Relaxed structures: P63mc BeO(0001)A on P-3m1 BaMg2Sb2(0001)

12 cells of BeO(0001)A on 4 of BaMg2Sb2(0001), with [01-10] along [11-20]; the film is strained by +2.5% and +2.5% in the plane and −0.8% along its normal. The learned potential PET-MAD placed the film on the substrate, for up to three pairs of terminations. DFT then relaxed up to 6 Å on each side of the interface, with the rest of the substrate held and the rest of the film rigid, and the same atoms of each slab alone.

The interface (12 Ba, 108 Be, 24 Mg, 108 O and 24 Sb atoms), relaxed in r2SCAN+rVV10:
276
Lattice="9.5518 0 0 -4.7759 8.2721 0 0 0 56" pbc="T T F"
Mg 2.383 1.381 6.917
Mg 7.159 1.381 6.917
Mg -0.004 5.517 6.917
Mg 4.771 5.517 6.917
Sb -0.002 2.758 7.451
Sb 4.774 2.758 7.451
Sb -2.39 6.894 7.451
Sb 2.386 6.894 7.451
Ba 0.001 0.003 9.755
Ba 4.777 0.003 9.755
Ba -2.387 4.139 9.755
Ba 2.389 4.139 9.755
Sb 2.388 1.379 11.938
Sb 7.164 1.379 11.938
Sb 0 5.515 11.938
Sb 4.776 5.515 11.938
Mg 0 2.757 12.815
Mg 4.776 2.757 12.815
Mg -2.388 6.893 12.815
Mg 2.388 6.893 12.815
Mg 2.388 1.379 14.833
Mg 7.164 1.379 14.833
Mg 0 5.515 14.833
Mg 4.776 5.515 14.833
Sb 0 2.757 15.711
Sb 4.776 2.757 15.711
Sb -2.388 6.893 15.711
Sb 2.388 6.893 15.711
Ba 0 0 17.899
Ba 4.776 0 17.899
Ba -2.388 4.136 17.899
Ba 2.388 4.136 17.899
Sb 2.388 1.379 20.087
Sb 7.164 1.379 20.087
Sb 0 5.515 20.087
Sb 4.776 5.515 20.087
Mg 0 2.757 20.964
Mg 4.776 2.757 20.964
Mg -2.388 6.893 20.964
Mg 2.388 6.893 20.964
Mg 2.388 1.379 22.982
Mg 7.164 1.379 22.982
Mg 0 5.515 22.982
Mg 4.776 5.515 22.982
Sb 0 2.757 23.86
Sb 4.776 2.757 23.86
Sb -2.388 6.893 23.86
Sb 2.388 6.893 23.86
Ba 4.683 0.179 26.043
Ba 2.238 4.04 26.06
Ba 7.141 4.135 26.112
Ba -4.681 8.226 26.071
Sb -0.233 5.857 28.135
Sb 7.321 1.366 28.206
Sb 4.575 5.238 28.163
Mg 2.303 6.878 28.38
Sb 2.225 1.411 28.507
Mg 5.189 1.428 29.987
Mg 0.578 4.083 30.018
Mg 5.357 7.035 30.037
Be 2.899 0.085 30.722
Be 7.679 0.173 30.734
Be 2.897 2.764 30.724
Be 5.232 4.256 30.703
Be 0.426 6.866 30.705
Be 0.566 1.425 30.753
Be 7.66 2.724 30.766
Be -1.808 5.567 30.841
Be 2.991 5.522 30.862
O 9.23 0.138 31.148
O -0.33 2.718 31.131
O 4.461 2.901 31.121
O 2.212 4.177 31.149
O 6.889 4.181 31.093
O -2.556 6.935 31.137
O 2.12 6.936 31.051
O -0.316 8.225 31.13
O 6.891 1.437 31.262
O -0.293 5.56 31.254
O 4.5 5.555 31.27
O 2.112 1.425 31.364
Be 4.501 0.049 32.78
Be 9.275 0.048 32.796
Be 6.852 1.428 32.84
Be -0.278 2.805 32.793
Be 4.501 2.806 32.778
Be 2.105 4.169 32.801
Be 6.879 4.177 32.83
Be -0.26 5.538 32.839
Be 4.524 5.583 32.848
Be 2.106 6.948 32.831
Be -2.666 6.95 32.798
Be 2.112 1.426 32.929
O 7.675 0.033 33.34
O 5.272 1.427 33.339
O 7.678 2.817 33.343
O 0.526 4.165 33.342
O 5.307 4.179 33.346
O -1.881 5.552 33.338
O 2.894 5.574 33.334
O 0.533 6.942 33.338
O 5.306 6.96 33.344
O 2.917 0.031 33.365
O 0.499 1.427 33.367
O 2.917 2.82 33.366
Be 2.906 0.047 34.987
Be 7.682 0.047 34.987
Be 0.518 1.426 34.987
Be 5.294 1.426 34.987
Be 2.906 2.804 34.987
Be 7.682 2.804 34.987
Be 0.518 4.183 34.987
Be 5.294 4.183 34.987
Be -1.87 5.562 34.987
Be 2.906 5.562 34.987
Be 0.518 6.94 34.987
Be 5.294 6.94 34.987
O 4.498 0.047 35.503
O 9.274 0.047 35.503
O 2.11 1.426 35.503
O 6.886 1.426 35.503
O -0.278 2.805 35.503
O 4.498 2.805 35.503
O 2.11 4.183 35.503
O 6.886 4.183 35.503
O -0.278 5.562 35.503
O 4.498 5.562 35.503
O -2.666 6.941 35.503
O 2.11 6.941 35.503
Be 4.499 0.048 37.154
Be 9.275 0.048 37.154
Be 2.111 1.427 37.154
Be 6.887 1.427 37.154
Be -0.277 2.805 37.154
Be 4.499 2.805 37.154
Be 2.111 4.184 37.154
Be 6.887 4.184 37.154
Be -0.276 5.563 37.154
Be 4.499 5.563 37.154
Be -2.664 6.941 37.154
Be 2.111 6.941 37.154
O 2.908 0.048 37.67
O 7.684 0.048 37.67
O 0.52 1.426 37.67
O 5.296 1.426 37.67
O 2.908 2.805 37.67
O 7.684 2.805 37.67
O 0.52 4.184 37.67
O 5.296 4.184 37.67
O -1.868 5.562 37.67
O 2.908 5.562 37.67
O 0.52 6.941 37.67
O 5.296 6.941 37.67
Be 2.906 0.047 39.32
Be 7.682 0.047 39.32
Be 0.518 1.426 39.32
Be 5.294 1.426 39.32
Be 2.906 2.804 39.32
Be 7.682 2.804 39.32
Be 0.518 4.183 39.32
Be 5.294 4.183 39.32
Be -1.87 5.562 39.32
Be 2.906 5.562 39.32
Be 0.518 6.94 39.32
Be 5.294 6.94 39.32
O 4.498 0.047 39.836
O 9.274 0.047 39.836
O 2.11 1.426 39.836
O 6.886 1.426 39.836
O -0.278 2.805 39.836
O 4.498 2.805 39.836
O 2.11 4.183 39.836
O 6.886 4.183 39.836
O -0.278 5.562 39.836
O 4.498 5.562 39.836
O -2.666 6.941 39.836
O 2.11 6.941 39.836
Be 4.499 0.048 41.487
Be 9.275 0.048 41.487
Be 2.111 1.427 41.487
Be 6.887 1.427 41.487
Be -0.277 2.805 41.487
Be 4.499 2.805 41.487
Be 2.111 4.184 41.487
Be 6.887 4.184 41.487
Be -0.276 5.563 41.487
Be 4.499 5.563 41.487
Be -2.664 6.941 41.487
Be 2.111 6.941 41.487
O 2.908 0.048 42.003
O 7.684 0.048 42.003
O 0.52 1.426 42.003
O 5.296 1.426 42.003
O 2.908 2.805 42.003
O 7.684 2.805 42.003
O 0.52 4.184 42.003
O 5.296 4.184 42.003
O -1.868 5.562 42.003
O 2.908 5.562 42.003
O 0.52 6.941 42.003
O 5.296 6.941 42.003
Be 2.906 0.047 43.653
Be 7.682 0.047 43.653
Be 0.518 1.426 43.653
Be 5.294 1.426 43.653
Be 2.906 2.804 43.653
Be 7.682 2.804 43.653
Be 0.518 4.183 43.653
Be 5.294 4.183 43.653
Be -1.87 5.562 43.653
Be 2.906 5.562 43.653
Be 0.518 6.94 43.653
Be 5.294 6.94 43.653
O 4.498 0.047 44.169
O 9.274 0.047 44.169
O 2.11 1.426 44.169
O 6.886 1.426 44.169
O -0.278 2.805 44.169
O 4.498 2.805 44.169
O 2.11 4.183 44.169
O 6.886 4.183 44.169
O -0.278 5.562 44.169
O 4.498 5.562 44.169
O -2.666 6.941 44.169
O 2.11 6.941 44.169
Be 4.498 0.048 45.784
Be 9.27 0.048 45.818
Be 2.111 1.429 45.818
Be 6.887 1.424 45.818
Be -0.278 2.805 45.784
Be 4.495 2.805 45.818
Be 2.111 4.181 45.818
Be 6.887 4.187 45.818
Be -0.281 5.563 45.818
Be 4.497 5.562 45.784
Be -2.664 6.939 45.818
Be 2.111 6.944 45.818
O 2.905 0.047 46.299
O 0.517 1.426 46.299
O 5.294 1.427 46.298
O 7.681 2.805 46.299
O 0.518 4.184 46.298
O 5.293 4.183 46.299
O 2.905 5.562 46.299
O 0.517 6.941 46.299
O 5.294 6.941 46.298
O 7.681 0.047 46.428
O 2.905 2.805 46.428
O -1.871 5.562 46.428
Be 3.025 0.048 47.911
Be 5.234 1.324 47.911
Be 0.458 1.531 47.912
Be 7.801 2.805 47.911
Be 0.459 4.081 47.911
Be 5.234 4.289 47.912
Be 3.025 5.563 47.911
Be 5.234 6.838 47.911
Be 0.458 7.046 47.912
Be 7.681 0.049 48.149
Be 2.906 2.806 48.149
Be -1.87 5.564 48.149
O 4.497 0.049 48.381
O -0.279 2.806 48.381
O 4.497 5.564 48.381
O 9.381 0.05 48.543
O 2.054 1.334 48.542
O 6.83 1.523 48.542
O 4.606 2.807 48.543
O 6.83 4.091 48.542
O 2.054 4.28 48.542
O -0.17 5.564 48.543
O 2.054 6.848 48.542
O -2.722 7.037 48.542
Be 1.313 0.049 49.072
Be 6.089 2.807 49.072
Be 1.313 5.564 49.072

The strained slab of P63mc BeO(0001)A alone (108 Be and 108 O atoms), relaxed in r2SCAN+rVV10:
216
Lattice="9.5518 0 0 -4.7759 8.2721 0 0 0 32" pbc="T T F"
Be 2.885 0.019 6.975
Be 7.661 0.106 6.975
Be 0.421 1.441 6.975
Be 7.661 2.776 6.975
Be 2.885 2.864 6.975
Be 5.197 4.199 6.974
Be 2.884 5.534 6.975
Be -1.891 5.621 6.974
Be 0.42 6.956 6.974
O 9.183 0.139 7.149
O 2.063 1.441 7.117
O 6.927 1.441 7.148
O -0.369 2.744 7.148
O 4.407 2.896 7.149
O 2.151 4.199 7.148
O 6.839 4.199 7.117
O 4.407 5.501 7.148
O -0.369 5.653 7.149
O -2.624 6.956 7.148
O 2.063 6.956 7.117
O -0.369 8.259 7.149
Be 9.248 0.027 8.737
Be 4.472 0.099 8.737
Be 6.798 1.441 8.737
Be 4.472 2.784 8.737
Be -0.304 2.856 8.737
Be 2.022 4.199 8.737
Be -0.304 5.541 8.737
Be 4.472 5.614 8.736
Be -2.754 6.956 8.737
Be 2.063 1.442 8.845
Be 6.839 4.199 8.845
Be 2.063 6.956 8.845
O 2.853 0.075 9.303
O 7.629 0.051 9.303
O 0.485 1.442 9.303
O 5.247 1.442 9.312
O 2.853 2.808 9.303
O 7.628 2.832 9.303
O 0.471 4.199 9.312
O 5.261 4.199 9.303
O -1.924 5.566 9.303
O 2.853 5.59 9.303
O 0.485 6.956 9.303
O 5.248 6.956 9.313
Be 2.859 0.063 10.941
Be 7.635 0.063 10.941
Be 0.471 1.442 10.941
Be 5.247 1.442 10.941
Be 2.859 2.82 10.941
Be 7.635 2.82 10.941
Be 0.471 4.199 10.941
Be 5.247 4.199 10.941
Be -1.917 5.578 10.941
Be 2.859 5.578 10.941
Be 0.471 6.956 10.941
Be 5.247 6.956 10.941
O 4.451 0.063 11.457
O 9.227 0.063 11.457
O 2.063 1.442 11.457
O 6.839 1.442 11.457
O -0.325 2.82 11.457
O 4.451 2.82 11.457
O 2.063 4.199 11.457
O 6.839 4.199 11.457
O -0.325 5.578 11.457
O 4.451 5.578 11.457
O -2.713 6.956 11.457
O 2.063 6.956 11.457
Be 4.453 0.064 13.108
Be 9.229 0.064 13.108
Be 2.065 1.443 13.108
Be 6.841 1.443 13.108
Be -0.323 2.821 13.108
Be 4.453 2.821 13.108
Be 2.065 4.2 13.108
Be 6.841 4.2 13.108
Be -0.323 5.579 13.108
Be 4.453 5.579 13.108
Be -2.711 6.957 13.108
Be 2.065 6.957 13.108
O 2.861 0.064 13.624
O 7.637 0.064 13.624
O 0.473 1.442 13.624
O 5.249 1.442 13.624
O 2.861 2.821 13.624
O 7.637 2.821 13.624
O 0.473 4.199 13.624
O 5.249 4.199 13.624
O -1.915 5.578 13.624
O 2.861 5.578 13.624
O 0.473 6.957 13.624
O 5.249 6.957 13.624
Be 2.859 0.063 15.274
Be 7.635 0.063 15.274
Be 0.471 1.442 15.274
Be 5.247 1.442 15.274
Be 2.859 2.82 15.274
Be 7.635 2.82 15.274
Be 0.471 4.199 15.274
Be 5.247 4.199 15.274
Be -1.917 5.578 15.274
Be 2.859 5.578 15.274
Be 0.471 6.956 15.274
Be 5.247 6.956 15.274
O 4.451 0.063 15.79
O 9.227 0.063 15.79
O 2.063 1.442 15.79
O 6.839 1.442 15.79
O -0.325 2.82 15.79
O 4.451 2.82 15.79
O 2.063 4.199 15.79
O 6.839 4.199 15.79
O -0.325 5.578 15.79
O 4.451 5.578 15.79
O -2.713 6.956 15.79
O 2.063 6.956 15.79
Be 4.453 0.064 17.441
Be 9.229 0.064 17.441
Be 2.065 1.443 17.441
Be 6.841 1.443 17.441
Be -0.323 2.821 17.441
Be 4.453 2.821 17.441
Be 2.065 4.2 17.441
Be 6.841 4.2 17.441
Be -0.323 5.579 17.441
Be 4.453 5.579 17.441
Be -2.711 6.957 17.441
Be 2.065 6.957 17.441
O 2.861 0.064 17.957
O 7.637 0.064 17.957
O 0.473 1.442 17.957
O 5.249 1.442 17.957
O 2.861 2.821 17.957
O 7.637 2.821 17.957
O 0.473 4.199 17.957
O 5.249 4.199 17.957
O -1.915 5.578 17.957
O 2.861 5.578 17.957
O 0.473 6.957 17.957
O 5.249 6.957 17.957
Be 2.859 0.063 19.607
Be 7.635 0.063 19.607
Be 0.471 1.442 19.607
Be 5.247 1.442 19.607
Be 2.859 2.82 19.607
Be 7.635 2.82 19.607
Be 0.471 4.199 19.607
Be 5.247 4.199 19.607
Be -1.917 5.578 19.607
Be 2.859 5.578 19.607
Be 0.471 6.956 19.607
Be 5.247 6.956 19.607
O 4.451 0.063 20.123
O 9.227 0.063 20.123
O 2.063 1.442 20.123
O 6.839 1.442 20.123
O -0.325 2.82 20.123
O 4.451 2.82 20.123
O 2.063 4.199 20.123
O 6.839 4.199 20.123
O -0.325 5.578 20.123
O 4.451 5.578 20.123
O -2.713 6.956 20.123
O 2.063 6.956 20.123
Be 4.451 0.064 21.738
Be -0.325 2.821 21.738
Be 4.451 5.578 21.738
Be 9.224 0.064 21.772
Be 2.064 1.445 21.772
Be 6.841 1.44 21.772
Be 4.448 2.821 21.772
Be 2.065 4.197 21.772
Be 6.84 4.202 21.772
Be -0.328 5.578 21.772
Be -2.711 6.955 21.772
Be 2.064 6.96 21.772
O 2.858 0.063 22.253
O 0.471 1.442 22.253
O 5.247 1.442 22.252
O 7.634 2.821 22.253
O 0.472 4.2 22.252
O 5.247 4.199 22.253
O 2.858 5.578 22.253
O 0.471 6.956 22.253
O 5.248 6.957 22.252
O 7.635 0.063 22.383
O 2.859 2.821 22.383
O -1.917 5.578 22.383
Be 2.979 0.064 23.865
Be 5.188 1.339 23.865
Be 0.411 1.547 23.866
Be 7.755 2.821 23.865
Be 0.412 4.097 23.865
Be 5.187 4.304 23.866
Be 2.979 5.579 23.865
Be 5.188 6.854 23.865
Be 0.411 7.062 23.866
Be 7.635 0.065 24.103
Be 2.859 2.822 24.103
Be -1.917 5.579 24.103
O 4.45 0.065 24.335
O -0.325 2.822 24.335
O 4.45 5.58 24.335
O 9.335 0.065 24.497
O 2.008 1.35 24.496
O 6.784 1.538 24.496
O 4.559 2.823 24.497
O 6.784 4.107 24.496
O 2.008 4.296 24.496
O -0.217 5.58 24.497
O 2.008 6.864 24.496
O -2.768 7.053 24.496
Be 1.267 0.065 25.026
Be 6.043 2.822 25.026
Be 1.267 5.58 25.026

The interface (12 Ba, 108 Be, 24 Mg, 108 O and 24 Sb atoms), relaxed in r2SCAN+rVV10:
276
Lattice="9.5518 0 0 -4.7759 8.2721 0 0 0 56" pbc="T T F"
Mg 2.383 1.381 6.534
Mg 7.159 1.381 6.534
Mg -0.004 5.517 6.534
Mg 4.771 5.517 6.534
Sb -0.002 2.758 7.067
Sb 4.774 2.758 7.067
Sb -2.39 6.894 7.067
Sb 2.386 6.894 7.067
Ba 0.001 0.003 9.372
Ba 4.777 0.003 9.372
Ba -2.387 4.139 9.372
Ba 2.389 4.139 9.372
Sb 2.388 1.379 11.554
Sb 7.164 1.379 11.554
Sb 0 5.515 11.554
Sb 4.776 5.515 11.554
Mg 0 2.757 12.431
Mg 4.776 2.757 12.431
Mg -2.388 6.893 12.431
Mg 2.388 6.893 12.431
Mg 2.388 1.379 14.45
Mg 7.164 1.379 14.45
Mg 0 5.515 14.45
Mg 4.776 5.515 14.45
Sb 0 2.757 15.327
Sb 4.776 2.757 15.327
Sb -2.388 6.893 15.327
Sb 2.388 6.893 15.327
Ba 0 0 17.515
Ba 4.776 0 17.515
Ba -2.388 4.136 17.515
Ba 2.388 4.136 17.515
Sb 2.388 1.379 19.703
Sb 7.164 1.379 19.703
Sb 0 5.515 19.703
Sb 4.776 5.515 19.703
Mg 0 2.757 20.58
Mg 4.776 2.757 20.58
Mg -2.388 6.893 20.58
Mg 2.388 6.893 20.58
Mg 2.388 1.379 22.599
Mg 7.164 1.379 22.599
Mg 0 5.515 22.599
Mg 4.776 5.515 22.599
Sb 0 2.757 23.476
Sb 4.776 2.757 23.476
Sb -2.388 6.893 23.476
Sb 2.388 6.893 23.476
Ba 4.767 0.007 25.683
Ba 2.383 4.123 25.684
Ba 7.164 4.133 25.748
Ba -4.765 8.27 25.684
Sb 2.383 1.375 27.82
Sb 7.188 1.359 28.009
Sb -0.003 5.545 28.009
Sb 4.742 5.495 28.018
Mg 2.385 6.891 28.388
Mg 4.752 2.694 28.635
Mg 0.058 2.761 28.634
Mg -2.427 6.935 28.635
O 4.789 2.679 30.567
O 0.044 2.799 30.567
O -2.461 6.902 30.567
Be -0.639 1.661 31.525
Be 4.145 3.841 31.526
Be -1.134 6.878 31.527
Be 4.066 1.566 31.635
Be 1.37 2.728 31.635
Be 6.141 2.747 31.622
Be -0.691 3.935 31.622
Be -3.079 5.697 31.621
Be -3.064 8.084 31.635
Be 3.962 6.874 31.948
Be 1.585 5.52 31.95
Be 1.601 8.256 31.951
O 3.163 5.516 32.103
O 0.808 6.891 32.103
O 3.176 8.242 32.103
O 3.261 0.087 32.176
O 0.833 1.249 32.176
O 7.838 2.731 32.167
O 3.054 2.77 32.176
O 5.611 4.235 32.167
O -1.525 5.411 32.168
O 5.601 1.312 32.279
O 0.822 4.184 32.279
O 5.501 6.881 32.279
Be 3.214 0.027 33.807
Be 7.975 0.017 33.823
Be 0.805 1.319 33.807
Be 7.907 2.738 33.802
Be 3.129 2.759 33.807
Be 5.583 4.171 33.802
Be -1.566 5.468 33.802
Be 3.193 5.473 33.823
Be 0.757 6.887 33.823
Be 5.559 1.385 33.886
Be 0.78 4.111 33.885
Be -3.967 6.881 33.885
O 8.747 1.361 34.334
O 3.971 4.133 34.334
O 1.592 5.516 34.341
O -0.793 6.883 34.334
O 3.962 6.881 34.341
O 1.595 8.252 34.341
O 3.972 1.392 34.364
O 1.567 2.732 34.364
O 6.346 2.762 34.362
O -0.806 4.104 34.362
O -3.168 5.511 34.362
O -3.167 8.252 34.364
Be 3.975 1.368 35.995
Be 8.751 1.368 35.995
Be 1.587 2.747 35.995
Be 6.363 2.747 35.995
Be -0.801 4.126 35.995
Be 3.975 4.126 35.995
Be 1.587 5.504 35.995
Be 6.363 5.504 35.995
Be -0.801 6.883 35.995
Be 3.975 6.883 35.995
Be -3.189 8.262 35.995
Be 1.587 8.262 35.995
O 0.791 1.368 36.511
O 5.566 1.368 36.511
O 3.179 2.747 36.511
O 7.955 2.747 36.511
O 0.791 4.126 36.511
O 5.566 4.126 36.511
O -1.597 5.504 36.511
O 3.179 5.504 36.511
O 0.791 6.883 36.511
O 5.567 6.883 36.511
O -1.597 8.262 36.511
O 3.179 8.262 36.511
Be 0.792 1.369 38.162
Be 5.568 1.369 38.162
Be 3.18 2.748 38.162
Be 7.956 2.748 38.162
Be 0.792 4.127 38.162
Be 5.568 4.127 38.162
Be -1.596 5.505 38.162
Be 3.18 5.505 38.162
Be 0.792 6.884 38.162
Be 5.568 6.884 38.162
Be -1.596 8.263 38.162
Be 3.18 8.263 38.162
O 3.976 1.369 38.678
O 8.752 1.369 38.678
O 1.589 2.748 38.678
O 6.364 2.748 38.678
O -0.799 4.126 38.678
O 3.977 4.126 38.678
O 1.589 5.505 38.678
O 6.364 5.505 38.678
O -0.799 6.883 38.678
O 3.976 6.883 38.678
O -3.187 8.262 38.678
O 1.589 8.262 38.678
Be 3.975 1.368 40.328
Be 8.751 1.368 40.328
Be 1.587 2.747 40.328
Be 6.363 2.747 40.328
Be -0.801 4.126 40.328
Be 3.975 4.126 40.328
Be 1.587 5.504 40.328
Be 6.363 5.504 40.328
Be -0.801 6.883 40.328
Be 3.975 6.883 40.328
Be -3.189 8.262 40.328
Be 1.587 8.262 40.328
O 0.791 1.368 40.844
O 5.566 1.368 40.844
O 3.179 2.747 40.844
O 7.955 2.747 40.844
O 0.791 4.126 40.844
O 5.566 4.126 40.844
O -1.597 5.504 40.844
O 3.179 5.504 40.844
O 0.791 6.883 40.844
O 5.567 6.883 40.844
O -1.597 8.262 40.844
O 3.179 8.262 40.844
Be 0.792 1.369 42.495
Be 5.568 1.369 42.495
Be 3.18 2.748 42.495
Be 7.956 2.748 42.495
Be 0.792 4.127 42.495
Be 5.568 4.127 42.495
Be -1.596 5.505 42.495
Be 3.18 5.505 42.495
Be 0.792 6.884 42.495
Be 5.568 6.884 42.495
Be -1.596 8.263 42.495
Be 3.18 8.263 42.495
O 3.976 1.369 43.011
O 8.752 1.369 43.011
O 1.589 2.748 43.011
O 6.364 2.748 43.011
O -0.799 4.126 43.011
O 3.977 4.126 43.011
O 1.589 5.505 43.011
O 6.364 5.505 43.011
O -0.799 6.883 43.011
O 3.976 6.883 43.011
O -3.187 8.262 43.011
O 1.589 8.262 43.011
Be 3.975 1.368 44.661
Be 8.751 1.368 44.661
Be 1.587 2.747 44.661
Be 6.363 2.747 44.661
Be -0.801 4.126 44.661
Be 3.975 4.126 44.661
Be 1.587 5.504 44.661
Be 6.363 5.504 44.661
Be -0.801 6.883 44.661
Be 3.975 6.883 44.661
Be -3.189 8.262 44.661
Be 1.587 8.262 44.661
O 0.791 1.368 45.177
O 5.566 1.368 45.177
O 3.179 2.747 45.177
O 7.955 2.747 45.177
O 0.791 4.126 45.177
O 5.566 4.126 45.177
O -1.597 5.504 45.177
O 3.179 5.504 45.177
O 0.791 6.883 45.177
O 5.567 6.883 45.177
O -1.597 8.262 45.177
O 3.179 8.262 45.177
Be 3.197 0.023 46.811
Be 0.791 1.369 46.813
Be 5.528 1.369 46.811
Be 3.198 2.716 46.811
Be -1.579 2.78 46.811
Be 0.753 4.127 46.811
Be 5.567 4.127 46.813
Be -1.578 5.473 46.811
Be 3.197 5.538 46.811
Be 0.791 6.884 46.813
Be 5.528 6.884 46.811
Be 3.198 8.231 46.811
O 3.973 1.369 47.301
O -0.803 4.126 47.301
O 3.973 6.883 47.301
O 1.576 0.009 47.352
O -0.78 1.37 47.352
O 1.576 2.729 47.351
O 6.352 2.766 47.352
O 3.996 4.127 47.352
O 1.576 5.524 47.352
O 6.352 5.486 47.351
O -0.78 6.884 47.352
O 1.576 8.244 47.351
Be 6.515 0.252 48.921
Be 8.448 1.371 48.924
Be 6.512 2.487 48.924
Be 1.739 3.009 48.921
Be 3.672 4.128 48.924
Be 1.736 5.245 48.924
Be -3.037 5.767 48.921
Be -1.104 6.886 48.924
Be -3.04 8.002 48.924
Be 3.974 1.369 49.032
Be -0.801 4.127 49.032
Be 3.974 6.884 49.032
O 5.572 1.369 49.416
O 7.951 2.744 49.418
O 3.178 2.753 49.416
O 0.796 4.127 49.416
O -1.598 5.511 49.416
O 3.175 5.502 49.418
O 5.572 6.884 49.416
O -1.601 8.259 49.418
O 3.178 8.268 49.416
